Relaxed structures from a DFT study of Pt on Mo's site in free-standing monolayer 2H-MoSe2

They can include metastable forms and reference structures, such as a clean host or a free molecule. Learned potentials proposed many of the starting structures, and made any amorphous part.

A slab (Mo35PtSe72, charge +2, net moment 2 μB), relaxed in r2SCAN+rVV10:
108
Lattice="19.822 0 0 -9.911 17.1663 0 0 0 19" pbc="T T F"
Se 3.294 1.902 7.846
Se 6.604 1.907 7.84
Se 9.902 1.909 7.837
Se 13.195 1.912 7.84
Se 16.485 1.935 7.837
Se -1.665 4.822 7.814
Se 1.649 4.797 7.83
Se 4.954 4.764 7.84
Se 8.253 4.764 7.84
Se 11.551 4.768 7.84
Se 14.848 4.783 7.839
Se -3.311 7.639 7.84
Se 0.001 7.645 7.842
Se 3.308 7.632 7.842
Se 6.605 7.621 7.838
Se 9.905 7.619 7.84
Se 13.208 7.625 7.837
Se -4.95 10.479 7.84
Se -1.646 10.493 7.84
Se 1.659 10.496 7.84
Se 4.962 10.489 7.842
Se 8.254 10.471 7.84
Se 11.566 10.466 7.84
Se -6.567 13.313 7.814
Se -3.29 13.344 7.842
Se 9.919 13.308 7.837
Se 0.008 13.354 7.84
Se 3.312 13.356 7.847
Se 6.603 13.351 7.816
Se -4.932 16.195 7.83
Se -1.647 16.214 7.842
Se 1.654 16.218 7.842
Se 4.953 16.208 7.816
Se -0.038 1.987 7.862
Se -8.21 16.139 7.862
Se 8.326 16.251 7.938
Mo 6.605 0 9.5
Mo 9.911 0.007 9.5
Mo 13.223 0.001 9.5
Mo 16.442 0.03 9.5
Pt 0.184 0.106 9.5
Mo 1.647 2.911 9.5
Mo 4.95 2.858 9.5
Mo 8.252 2.858 9.5
Mo 11.548 2.861 9.5
Mo 14.839 2.877 9.5
Mo 18.09 2.961 9.5
Mo -0.007 5.733 9.5
Mo 3.303 5.72 9.5
Mo 6.602 5.717 9.5
Mo 9.902 5.717 9.5
Mo 13.202 5.726 9.5
Mo 16.508 5.735 9.5
Mo -1.655 8.589 9.5
Mo 1.657 8.589 9.5
Mo 4.962 8.579 9.5
Mo 8.253 8.57 9.5
Mo 11.56 8.569 9.5
Mo 14.859 8.578 9.5
Mo -3.3 11.438 9.5
Mo 0.006 11.447 9.5
Mo 3.312 11.444 9.5
Mo 9.912 11.411 9.5
Mo 13.221 11.429 9.5
Mo 6.613 11.45 9.5
Mo 8.248 14.223 9.5
Mo 11.61 14.185 9.5
Mo -4.949 14.294 9.5
Mo -1.644 14.306 9.5
Mo 1.656 14.312 9.5
Mo 4.978 14.318 9.5
Mo -6.566 17.137 9.5
Se -0.038 1.987 11.138
Se -8.21 16.139 11.137
Se 8.326 16.251 11.061
Se 3.294 1.901 11.154
Se 6.604 1.907 11.16
Se 9.903 1.909 11.163
Se 13.195 1.912 11.16
Se 16.485 1.935 11.163
Se -1.665 4.822 11.186
Se 1.648 4.796 11.17
Se 4.954 4.764 11.16
Se 8.253 4.764 11.16
Se 11.551 4.768 11.16
Se 14.848 4.783 11.161
Se -3.311 7.639 11.161
Se 0.001 7.644 11.158
Se 3.308 7.632 11.159
Se 6.605 7.621 11.163
Se 9.905 7.619 11.16
Se 13.208 7.625 11.163
Se -4.95 10.479 11.16
Se -1.646 10.493 11.16
Se 1.659 10.496 11.16
Se 4.962 10.489 11.158
Se 8.254 10.471 11.16
Se 11.566 10.466 11.161
Se -6.567 13.313 11.186
Se -3.29 13.345 11.158
Se 9.919 13.308 11.163
Se 0.008 13.354 11.16
Se 3.312 13.356 11.153
Se 6.603 13.351 11.184
Se -4.933 16.195 11.17
Se -1.647 16.214 11.158
Se 1.654 16.218 11.158
Se 4.953 16.208 11.184

A slab (Mo35PtSe72, charge +2, net moment 2 μB), relaxed in r2SCAN+rVV10:
108
Lattice="19.822 0 0 -9.911 17.1663 0 0 0 19" pbc="T T F"
Se -8.074 16.101 7.732
Se -4.937 10.465 7.846
Se 8.258 10.478 7.844
Se 11.567 10.468 7.836
Se -6.543 13.285 7.811
Se -3.268 13.331 7.84
Se 6.599 13.344 7.83
Se 9.918 13.329 7.823
Se -4.897 16.192 7.834
Se 4.926 16.215 7.827
Se 8.203 16.223 7.833
Se 3.272 1.914 7.869
Se 6.601 1.914 7.853
Se 9.901 1.914 7.855
Se 13.193 1.922 7.86
Se 16.489 1.954 7.873
Se -1.659 4.785 7.869
Se 1.636 4.769 7.878
Se 4.948 4.761 7.868
Se 8.249 4.768 7.859
Se 11.55 4.773 7.859
Se 14.849 4.786 7.867
Se -3.303 7.625 7.863
Se 0.004 7.623 7.877
Se 3.305 7.618 7.87
Se 6.603 7.621 7.856
Se 9.903 7.622 7.853
Se 13.209 7.624 7.853
Se -1.636 10.478 7.856
Se 1.662 10.483 7.859
Se 4.961 10.484 7.857
Se 0.015 13.346 7.853
Se 3.309 13.35 7.855
Se -1.636 16.212 7.851
Se 1.649 16.218 7.854
Se -0.042 1.849 8.024
Pt 10.072 16.808 9.372
Mo 6.62 0.003 9.508
Mo 9.911 0.006 9.515
Mo 13.209 0.006 9.514
Mo 16.427 0.043 9.505
Mo 4.948 2.848 9.522
Mo 8.249 2.86 9.518
Mo 11.544 2.866 9.519
Mo 14.832 2.883 9.529
Mo -0.008 5.718 9.547
Mo 3.3 5.711 9.534
Mo 6.601 5.719 9.522
Mo 9.9 5.722 9.518
Mo 13.198 5.731 9.522
Mo 16.507 5.732 9.533
Mo -1.652 8.581 9.525
Mo 1.659 8.582 9.527
Mo 4.964 8.578 9.52
Mo 8.255 8.58 9.512
Mo 11.558 8.579 9.509
Mo 14.862 8.575 9.516
Mo -3.291 11.433 9.509
Mo 0.011 11.441 9.516
Mo 3.314 11.443 9.515
Mo 9.92 11.432 9.491
Mo 13.225 11.418 9.497
Mo 6.621 11.452 9.506
Mo -8.184 14.256 9.458
Mo -4.927 14.277 9.492
Mo -1.638 14.301 9.509
Mo 1.659 14.31 9.513
Mo 4.969 14.316 9.505
Mo 8.246 14.302 9.478
Mo -6.564 17.126 9.488
Mo 1.641 2.897 9.561
Mo 18.092 2.941 9.579
Se 9.929 13.354 11.127
Se -8.168 16.145 11.132
Se 8.281 16.287 11.081
Se 3.291 1.878 11.176
Se 6.605 1.903 11.179
Se 9.899 1.909 11.18
Se 13.184 1.913 11.182
Se 16.461 1.925 11.202
Se -1.677 4.827 11.236
Se 1.65 4.793 11.219
Se 4.958 4.756 11.186
Se 8.253 4.767 11.18
Se 11.546 4.773 11.181
Se 14.839 4.789 11.19
Se -3.313 7.642 11.186
Se 0.002 7.643 11.189
Se 3.313 7.631 11.185
Se 6.611 7.628 11.181
Se 9.905 7.63 11.173
Se 13.203 7.635 11.178
Se -4.949 10.481 11.168
Se -1.644 10.492 11.177
Se 1.664 10.495 11.18
Se 4.971 10.496 11.171
Se 8.27 10.493 11.163
Se 11.562 10.485 11.162
Se -6.572 13.313 11.155
Se -3.284 13.338 11.166
Se 0.012 13.351 11.172
Se 3.317 13.355 11.166
Se 6.625 13.367 11.163
Se -4.918 16.183 11.157
Se -1.643 16.209 11.171
Se 1.65 16.216 11.174
Se 4.937 16.207 11.186
Se -0.046 2.053 11.268

A slab (Mo35PtSe72, charge +2), relaxed in r2SCAN+rVV10:
108
Lattice="19.822 0 0 -9.911 17.1663 0 0 0 19" pbc="T T F"
Se -8.104 16.128 7.644
Se 8.094 16.116 7.623
Se 8.25 10.446 7.747
Se -6.559 13.292 7.722
Se 6.552 13.286 7.714
Se 9.911 13.291 7.703
Se 6.589 1.926 7.811
Se 9.91 1.915 7.798
Se 13.229 1.924 7.802
Se 16.577 1.945 7.842
Se 4.948 4.76 7.818
Se 8.257 4.758 7.802
Se 11.568 4.759 7.801
Se 14.876 4.76 7.817
Se -3.298 7.62 7.806
Se -0.001 7.627 7.821
Se 3.298 7.623 7.802
Se 6.603 7.604 7.785
Se 9.913 7.6 7.78
Se 13.222 7.603 7.788
Se 11.573 10.447 7.751
Se -4.943 10.463 7.773
Se -1.648 10.483 7.789
Se 1.643 10.483 7.786
Se 4.94 10.463 7.767
Se -3.286 13.342 7.77
Se 3.279 13.341 7.764
Se -0.003 13.353 7.781
Se -4.91 16.209 7.761
Se -1.648 16.225 7.791
Se 1.642 16.224 7.787
Se 4.908 16.208 7.754
Se 3.242 1.946 7.864
Se -1.636 4.777 7.867
Se 1.639 4.77 7.874
Se 0.006 1.873 8.027
Pt 9.895 16.715 9.158
Mo -8.22 14.258 9.347
Mo 8.211 14.254 9.339
Mo 13.216 0.006 9.443
Mo 4.962 8.578 9.445
Mo 8.26 8.565 9.431
Mo 11.564 8.565 9.434
Mo 14.861 8.575 9.45
Mo -3.306 11.441 9.437
Mo 3.303 11.442 9.432
Mo 6.606 11.421 9.408
Mo 9.91 11.412 9.388
Mo 13.213 11.423 9.413
Mo -0.002 11.45 9.446
Mo -4.955 14.29 9.415
Mo -1.652 14.309 9.44
Mo 1.649 14.308 9.437
Mo 4.949 14.287 9.406
Mo -6.562 17.146 9.419
Mo 6.571 17.142 9.406
Mo 6.603 0.005 9.45
Mo 9.91 0.008 9.453
Mo 4.945 2.863 9.493
Mo 8.258 2.856 9.465
Mo 11.566 2.855 9.462
Mo 14.878 2.855 9.482
Mo 3.32 5.743 9.485
Mo 6.608 5.715 9.464
Mo 9.912 5.711 9.455
Mo 13.216 5.713 9.465
Mo 16.508 5.735 9.487
Mo 0.002 5.759 9.523
Mo -1.655 8.594 9.466
Mo 1.654 8.594 9.465
Mo -1.643 2.934 9.594
Mo 1.642 2.947 9.631
Se 9.906 13.343 11.006
Se -8.277 16.215 10.97
Se 8.263 16.2 10.969
Se 6.612 1.9 11.13
Se 9.913 1.904 11.123
Se 13.214 1.897 11.124
Se 4.97 4.775 11.143
Se 8.265 4.766 11.122
Se 11.56 4.763 11.122
Se 14.855 4.765 11.14
Se 6.617 7.633 11.109
Se 9.911 7.626 11.101
Se 13.206 7.629 11.111
Se -3.318 7.656 11.129
Se 0 7.686 11.148
Se 3.32 7.663 11.127
Se -4.967 10.493 11.093
Se -1.658 10.511 11.11
Se 1.657 10.512 11.108
Se 4.964 10.494 11.088
Se 8.267 10.484 11.071
Se 11.552 10.484 11.073
Se -6.62 13.336 11.062
Se -3.31 13.349 11.09
Se 3.307 13.349 11.085
Se 6.612 13.332 11.055
Se 0 13.359 11.102
Se -4.947 16.18 11.093
Se -1.653 16.211 11.107
Se 1.654 16.21 11.104
Se 4.948 16.181 11.08
Se 3.308 1.87 11.17
Se 16.526 1.868 11.152
Se -1.679 4.864 11.196
Se 1.689 4.893 11.203
Se 0.014 2.221 11.377

A slab (Mo35PtSe72, net moment 2 μB), relaxed in r2SCAN+rVV10:
108
Lattice="19.822 0 0 -9.911 17.1663 0 0 0 19" pbc="T T F"
Se -8.056 16.145 7.64
Se 8.053 16.144 7.638
Se -6.538 13.292 7.727
Se 6.537 13.292 7.726
Se 9.911 13.32 7.718
Se 6.604 1.921 7.823
Se 9.911 1.914 7.816
Se 13.217 1.922 7.823
Se 4.948 4.772 7.833
Se 8.256 4.766 7.818
Se 11.566 4.766 7.818
Se 14.874 4.772 7.834
Se -3.293 7.62 7.822
Se -0.001 7.615 7.842
Se 3.292 7.62 7.821
Se 6.599 7.615 7.804
Se 9.911 7.615 7.797
Se 13.223 7.614 7.806
Se -4.933 10.463 7.787
Se -1.642 10.475 7.806
Se 1.64 10.475 7.805
Se 4.932 10.464 7.785
Se 8.247 10.465 7.766
Se 11.575 10.465 7.766
Se -3.272 13.334 7.785
Se -0.001 13.343 7.797
Se 3.27 13.335 7.784
Se -4.871 16.201 7.751
Se -1.632 16.215 7.802
Se 1.631 16.215 7.802
Se 4.87 16.201 7.752
Se 3.266 1.958 7.861
Se 16.554 1.958 7.86
Se -1.633 4.756 7.883
Se 1.632 4.755 7.883
Se 0 1.77 8.085
Pt 9.909 16.567 9.16
Mo -8.181 14.268 9.345
Mo 8.18 14.268 9.345
Mo 3.431 -0.002 9.415
Mo 8.258 8.58 9.446
Mo 11.564 8.58 9.447
Mo -6.594 11.43 9.424
Mo 6.594 11.43 9.423
Mo 9.911 11.434 9.397
Mo -4.936 14.291 9.422
Mo 4.935 14.29 9.421
Mo 6.481 17.165 9.415
Mo 9.911 0.002 9.469
Mo 4.962 2.87 9.495
Mo 8.263 2.862 9.476
Mo 11.559 2.862 9.477
Mo 14.859 2.87 9.496
Mo -3.309 5.741 9.501
Mo 0 5.742 9.538
Mo 3.309 5.742 9.5
Mo 6.609 5.724 9.478
Mo 9.911 5.722 9.469
Mo 13.213 5.724 9.479
Mo -4.954 8.581 9.464
Mo -1.653 8.589 9.484
Mo 1.652 8.589 9.483
Mo 4.954 8.581 9.463
Mo -3.296 11.435 9.451
Mo 0 11.443 9.464
Mo 3.296 11.435 9.45
Mo -1.642 14.302 9.455
Mo 1.641 14.302 9.455
Mo -3.282 17.159 9.46
Mo 3.282 17.159 9.461
Mo -1.666 2.922 9.612
Mo 1.665 2.924 9.614
Se -8.248 16.248 10.943
Se 8.246 16.245 10.944
Se 9.91 13.379 11
Se 6.62 1.898 11.133
Se 9.91 1.906 11.134
Se 13.201 1.897 11.134
Se 8.264 4.772 11.132
Se 11.557 4.772 11.133
Se 6.616 7.641 11.12
Se 9.91 7.641 11.111
Se 13.206 7.641 11.122
Se -3.314 7.654 11.144
Se 3.314 7.654 11.143
Se -4.961 10.496 11.106
Se -1.654 10.503 11.127
Se 1.654 10.503 11.126
Se 4.96 10.496 11.105
Se 8.268 10.506 11.078
Se 11.553 10.506 11.079
Se -6.607 13.347 11.069
Se -3.303 13.345 11.099
Se 3.302 13.345 11.099
Se 6.605 13.346 11.068
Se 0 13.35 11.12
Se -4.921 16.176 11.113
Se -1.643 16.204 11.123
Se 1.642 16.204 11.123
Se 4.92 16.176 11.112
Se 3.331 1.874 11.158
Se 16.491 1.873 11.158
Se -1.675 4.843 11.213
Se 1.676 4.846 11.212
Se 4.968 4.777 11.15
Se 14.854 4.777 11.151
Se 0 7.669 11.161
Se 0.001 2.134 11.362

A slab (Mo35PtSe72), relaxed in r2SCAN+rVV10:
108
Lattice="19.822 0 0 -9.911 17.1663 0 0 0 19" pbc="T T F"
Se 8.073 16.099 7.644
Se 13.197 1.91 7.836
Se 16.532 1.947 7.822
Se 4.936 10.469 7.848
Se 8.251 10.468 7.836
Se 3.268 13.331 7.829
Se 6.555 13.286 7.784
Se 9.95 13.33 7.818
Se 1.625 16.207 7.848
Se 4.876 16.197 7.784
Se 6.596 1.91 7.91
Se 9.9 1.908 7.871
Se -1.636 4.806 7.884
Se 1.666 4.79 7.916
Se 4.953 4.758 7.91
Se 8.254 4.764 7.88
Se 11.56 4.77 7.859
Se 14.867 4.777 7.857
Se -3.302 7.636 7.869
Se 0.002 7.635 7.89
Se 3.302 7.628 7.885
Se 6.602 7.617 7.871
Se 9.912 7.622 7.859
Se 13.217 7.628 7.857
Se -4.95 10.489 7.869
Se -1.656 10.49 7.872
Se 1.639 10.483 7.867
Se 11.573 10.482 7.857
Se -6.573 13.347 7.881
Se -0.015 13.346 7.867
Se -3.302 13.353 7.891
Se -4.939 16.216 7.915
Se -1.657 16.213 7.885
Se -0.007 1.937 8.024
Se 3.29 1.902 7.989
Se -8.263 16.196 8.032
Mo 8.23 14.273 9.375
Mo 6.574 17.144 9.373
Mo 14.854 2.85 9.492
Mo 8.267 2.862 9.545
Mo 11.564 2.861 9.513
Mo -3.306 5.733 9.529
Mo 6.613 5.727 9.545
Mo 9.914 5.722 9.523
Mo 13.214 5.724 9.515
Mo -1.657 8.591 9.536
Mo 1.653 8.594 9.541
Mo 4.957 8.588 9.528
Mo 8.26 8.58 9.513
Mo 11.565 8.578 9.515
Mo 14.862 8.58 9.523
Mo -6.599 11.437 9.528
Mo -3.302 11.437 9.536
Mo -0.004 11.443 9.529
Mo 3.297 11.442 9.509
Mo 6.593 11.423 9.49
Mo 9.894 11.431 9.491
Mo -1.644 14.302 9.541
Mo 1.647 14.3 9.509
Mo 4.934 14.291 9.454
Mo 0.005 17.165 9.528
Mo 3.282 17.164 9.49
Mo 4.974 2.872 9.591
Mo 18.102 2.939 9.563
Mo 1.649 2.971 9.639
Mo 0.009 5.748 9.567
Mo 3.316 5.747 9.567
Mo 11.585 14.197 9.56
Mo -4.936 14.302 9.566
Mo -6.524 17.112 9.637
Mo -3.281 17.164 9.566
Pt 0.575 0.348 9.803
Se 8.409 16.292 10.868
Se 16.498 1.853 11.133
Se 9.853 13.348 11.136
Se 6.615 13.373 11.101
Se 4.982 16.206 11.1
Se 6.64 1.912 11.225
Se 9.931 1.907 11.187
Se 13.215 1.896 11.16
Se 14.857 4.749 11.166
Se -1.679 4.823 11.224
Se 4.977 4.795 11.225
Se 8.275 4.776 11.194
Se 11.569 4.766 11.174
Se -3.317 7.637 11.187
Se 6.617 7.645 11.187
Se 9.913 7.632 11.174
Se 13.209 7.624 11.177
Se -0.005 7.664 11.206
Se 3.317 7.667 11.206
Se -4.957 10.476 11.187
Se -1.65 10.493 11.194
Se 1.657 10.508 11.186
Se 4.957 10.507 11.172
Se 8.248 10.491 11.16
Se 11.543 10.487 11.166
Se -6.58 13.303 11.224
Se -3.281 13.333 11.205
Se 0.015 13.349 11.186
Se 3.316 13.359 11.152
Se -1.617 16.206 11.205
Se 1.667 16.205 11.171
Se 3.338 1.928 11.264
Se 1.675 4.871 11.265
Se -8.094 16.082 11.345
Se -4.866 16.184 11.263
Se -0.024 2.136 11.356

A slab (Mo35PtSe72, net moment 4 μB), relaxed in r2SCAN+rVV10:
108
Lattice="19.822 0 0 -9.911 17.1663 0 0 0 19" pbc="T T F"
Se 6.61 1.909 7.842
Se 9.91 1.909 7.84
Se 13.21 1.909 7.843
Se -1.651 4.82 7.811
Se 1.65 4.823 7.809
Se 4.953 4.772 7.843
Se 8.258 4.767 7.843
Se 11.562 4.768 7.843
Se 14.867 4.773 7.843
Se -3.306 7.64 7.84
Se -0.001 7.649 7.844
Se 3.305 7.64 7.84
Se 6.606 7.626 7.84
Se 9.91 7.625 7.842
Se 13.214 7.626 7.84
Se -4.948 10.481 7.839
Se -1.648 10.492 7.838
Se 1.648 10.492 7.838
Se 4.947 10.482 7.839
Se 8.255 10.48 7.842
Se 11.565 10.48 7.842
Se -6.575 13.321 7.83
Se -3.287 13.339 7.841
Se 0 13.348 7.838
Se 3.286 13.34 7.841
Se 6.574 13.321 7.83
Se 9.91 13.334 7.85
Se -8.16 16.185 7.84
Se -4.897 16.185 7.815
Se -1.639 16.21 7.84
Se 1.639 16.21 7.84
Se 4.898 16.187 7.818
Se 8.156 16.183 7.837
Se 0.001 1.917 7.937
Se 3.292 1.906 7.861
Se 16.526 1.907 7.859
Mo 9.911 0.003 9.499
Mo 4.962 2.867 9.499
Mo 8.261 2.859 9.499
Mo 11.559 2.86 9.499
Mo 14.858 2.868 9.5
Mo -1.682 2.979 9.501
Mo 1.678 2.987 9.5
Mo -3.301 5.74 9.5
Mo 0 5.742 9.5
Mo 3.299 5.741 9.5
Mo 6.605 5.723 9.499
Mo 9.91 5.719 9.499
Mo 13.215 5.723 9.499
Mo -1.655 8.594 9.499
Mo 1.654 8.594 9.499
Mo 4.956 8.582 9.499
Mo 8.256 8.576 9.499
Mo 11.564 8.576 9.499
Mo 14.865 8.582 9.499
Mo -6.594 11.43 9.499
Mo -3.297 11.436 9.499
Mo 0 11.445 9.499
Mo 3.296 11.436 9.499
Mo 6.593 11.43 9.499
Mo 9.91 11.427 9.498
Mo -8.203 14.245 9.498
Mo 8.201 14.247 9.498
Mo -4.932 14.292 9.499
Mo -1.642 14.301 9.499
Mo 1.642 14.301 9.499
Mo 4.932 14.292 9.499
Pt 9.906 16.659 9.495
Mo -6.489 17.133 9.498
Mo 6.492 17.139 9.499
Mo -3.287 17.159 9.499
Mo 3.286 17.16 9.499
Se 0.001 1.922 11.069
Se 3.293 1.905 11.138
Se 16.525 1.906 11.14
Se 9.91 13.334 11.146
Se 6.61 1.909 11.156
Se 9.91 1.909 11.159
Se 13.21 1.909 11.156
Se -1.651 4.821 11.189
Se 1.65 4.824 11.191
Se 4.954 4.772 11.156
Se 8.258 4.768 11.156
Se 11.562 4.768 11.156
Se 14.866 4.773 11.156
Se -3.306 7.64 11.159
Se -0.001 7.649 11.156
Se 3.305 7.641 11.159
Se 6.607 7.626 11.158
Se 9.91 7.625 11.156
Se 13.214 7.627 11.158
Se -4.948 10.482 11.159
Se -1.649 10.492 11.161
Se 1.648 10.492 11.161
Se 4.947 10.482 11.159
Se 8.256 10.481 11.156
Se 11.565 10.481 11.156
Se -6.576 13.321 11.167
Se -3.287 13.339 11.157
Se 0 13.348 11.161
Se 3.287 13.34 11.158
Se 6.575 13.321 11.167
Se -8.162 16.186 11.154
Se -4.897 16.185 11.182
Se -1.639 16.21 11.158
Se 1.639 16.21 11.159
Se 4.898 16.186 11.18
Se 8.158 16.184 11.158

A slab (Mo35PtSe72), relaxed in r2SCAN+rVV10:
108
Lattice="19.822 0 0 -9.911 17.1663 0 0 0 19" pbc="T T F"
Se 6.594 1.9 7.843
Se 9.897 1.903 7.841
Se 13.188 1.905 7.846
Se 16.461 1.95 7.831
Se -1.672 4.83 7.81
Se 1.642 4.8 7.83
Se 4.943 4.76 7.843
Se 8.246 4.761 7.843
Se 11.55 4.766 7.843
Se 14.849 4.79 7.847
Se -3.308 7.648 7.838
Se 0 7.647 7.846
Se 3.303 7.636 7.843
Se 6.597 7.619 7.841
Se 9.903 7.619 7.843
Se 13.21 7.626 7.841
Se -4.941 10.477 7.838
Se -1.642 10.496 7.84
Se 1.66 10.499 7.841
Se 4.959 10.494 7.842
Se 8.245 10.468 7.846
Se 11.573 10.464 7.846
Se -6.564 13.303 7.81
Se -3.288 13.341 7.845
Se 9.92 13.28 7.831
Se 0.012 13.353 7.841
Se 6.623 13.364 7.824
Se -4.932 16.188 7.829
Se -1.646 16.208 7.842
Se 1.657 16.213 7.842
Se 4.975 16.219 7.824
Se 3.28 1.893 7.853
Se -0.068 2.005 7.867
Se 3.323 13.362 7.853
Se -8.207 16.105 7.866
Se 8.411 16.299 7.998
Mo 16.45 0.077 9.502
Pt 0.311 0.179 9.501
Mo 1.632 2.925 9.499
Mo 4.94 2.852 9.499
Mo 8.244 2.853 9.5
Mo 11.541 2.859 9.5
Mo 14.829 2.879 9.501
Mo 18.028 2.981 9.5
Mo -0.01 5.737 9.5
Mo 3.295 5.727 9.5
Mo 6.593 5.713 9.5
Mo 9.898 5.714 9.5
Mo 13.199 5.728 9.5
Mo -3.306 5.755 9.5
Mo -4.955 8.583 9.5
Mo -1.655 8.595 9.5
Mo 1.655 8.595 9.5
Mo 4.955 8.584 9.5
Mo 8.247 8.564 9.5
Mo 11.561 8.565 9.5
Mo -6.58 11.426 9.5
Mo -3.294 11.434 9.5
Mo 0.009 11.449 9.5
Mo 3.311 11.446 9.5
Mo 9.908 11.402 9.501
Mo 6.601 11.454 9.501
Mo 11.597 14.121 9.5
Mo 8.292 14.207 9.501
Mo -4.947 14.288 9.5
Mo -1.64 14.302 9.5
Mo 1.657 14.311 9.5
Mo 4.99 14.325 9.501
Mo -6.561 17.117 9.499
Mo -3.303 17.155 9.499
Mo 0.001 17.164 9.5
Mo 3.309 17.155 9.5
Se 8.411 16.3 11
Se 3.28 1.893 11.145
Se -0.067 2.005 11.133
Se 3.323 13.362 11.148
Se -8.207 16.105 11.132
Se 6.594 1.9 11.156
Se 9.897 1.903 11.159
Se 13.188 1.905 11.155
Se 16.461 1.95 11.171
Se -1.672 4.83 11.19
Se 1.643 4.8 11.17
Se 4.943 4.76 11.156
Se 8.246 4.76 11.156
Se 11.549 4.766 11.157
Se 14.849 4.79 11.154
Se -3.308 7.648 11.163
Se 0 7.647 11.155
Se 3.303 7.636 11.157
Se 6.597 7.619 11.159
Se 9.903 7.619 11.158
Se 13.21 7.626 11.16
Se -4.941 10.477 11.162
Se -1.642 10.496 11.16
Se 1.66 10.499 11.16
Se 4.959 10.494 11.158
Se 8.245 10.468 11.155
Se 11.573 10.464 11.154
Se -6.563 13.303 11.19
Se -3.288 13.342 11.155
Se 9.92 13.28 11.171
Se 0.012 13.353 11.159
Se 6.623 13.364 11.178
Se -4.932 16.188 11.17
Se -1.646 16.208 11.157
Se 1.657 16.213 11.158
Se 4.973 16.219 11.178

A slab (Mo35PtSe72, charge +1, net moment 1 μB), relaxed in r2SCAN+rVV10:
108
Lattice="19.822 0 0 -9.911 17.1663 0 0 0 19" pbc="T T F"
Se 8.027 16.073 7.614
Se 6.521 13.26 7.737
Se 9.904 13.303 7.735
Se -8.138 16.183 7.698
Se 6.612 1.926 7.836
Se 9.922 1.913 7.826
Se 13.24 1.919 7.831
Se 4.959 4.777 7.845
Se 8.267 4.763 7.829
Se 11.577 4.759 7.828
Se 14.887 4.754 7.843
Se -3.296 7.62 7.832
Se 3.294 7.622 7.83
Se 6.604 7.609 7.815
Se 9.918 7.606 7.808
Se 13.226 7.607 7.815
Se 8.248 10.448 7.775
Se -4.949 10.474 7.801
Se -1.655 10.483 7.817
Se 1.633 10.477 7.815
Se 4.926 10.452 7.795
Se 11.572 10.459 7.78
Se -6.575 13.318 7.752
Se -3.297 13.349 7.802
Se -0.013 13.349 7.809
Se 3.26 13.33 7.79
Se -4.913 16.22 7.777
Se -1.645 16.223 7.817
Se 1.636 16.217 7.814
Se 4.886 16.195 7.784
Se 16.598 1.93 7.882
Se 3.29 1.972 7.871
Se -1.624 4.754 7.901
Se 1.647 4.772 7.891
Se -0.002 7.621 7.85
Se 0.034 1.813 8.082
Pt 9.789 16.634 9.19
Mo 3.391 0.032 9.445
Mo 6.591 11.407 9.435
Mo 9.904 11.419 9.414
Mo 13.209 11.441 9.44
Mo 8.169 14.236 9.36
Mo -8.228 14.286 9.376
Mo -4.966 14.307 9.442
Mo 4.927 14.269 9.433
Mo 6.563 17.114 9.428
Mo 6.613 0.002 9.476
Mo 9.912 0.004 9.48
Mo 4.973 2.879 9.513
Mo 8.274 2.861 9.49
Mo 11.577 2.855 9.488
Mo 14.89 2.85 9.509
Mo -3.307 5.734 9.51
Mo 3.32 5.748 9.513
Mo 6.619 5.722 9.491
Mo 9.921 5.714 9.481
Mo 13.225 5.712 9.489
Mo 0.007 5.75 9.548
Mo -1.656 8.593 9.493
Mo 1.651 8.591 9.493
Mo 4.955 8.575 9.474
Mo 8.262 8.57 9.459
Mo 11.568 8.571 9.46
Mo 14.862 8.581 9.475
Mo -3.311 11.445 9.464
Mo -0.01 11.447 9.474
Mo 3.291 11.434 9.46
Mo -1.656 14.31 9.468
Mo 1.638 14.301 9.466
Mo 3.294 17.164 9.471
Mo -1.606 2.915 9.638
Mo 1.695 2.941 9.626
Se 9.895 13.356 11.025
Se 8.207 16.148 11.014
Se -8.316 16.288 10.961
Se 9.923 1.904 11.147
Se 13.223 1.894 11.149
Se 8.275 4.769 11.147
Se 11.57 4.764 11.145
Se 6.62 7.637 11.135
Se 9.917 7.631 11.125
Se 13.211 7.632 11.134
Se -4.973 10.502 11.118
Se -1.665 10.509 11.137
Se 1.646 10.505 11.136
Se 4.952 10.486 11.118
Se 8.265 10.487 11.096
Se 11.55 10.495 11.096
Se 3.291 13.339 11.115
Se 6.585 13.311 11.083
Se -6.635 13.362 11.088
Se -3.321 13.356 11.113
Se -0.011 13.355 11.13
Se -4.948 16.194 11.129
Se -1.652 16.211 11.135
Se 1.647 16.204 11.132
Se 4.932 16.168 11.103
Se 16.535 1.849 11.17
Se 3.348 1.897 11.189
Se 6.631 1.902 11.151
Se 4.98 4.787 11.168
Se 14.867 4.761 11.162
Se -1.671 4.857 11.22
Se 1.69 4.866 11.228
Se -3.317 7.654 11.152
Se -0.002 7.677 11.172
Se 3.315 7.659 11.156
Se 0.027 2.176 11.386
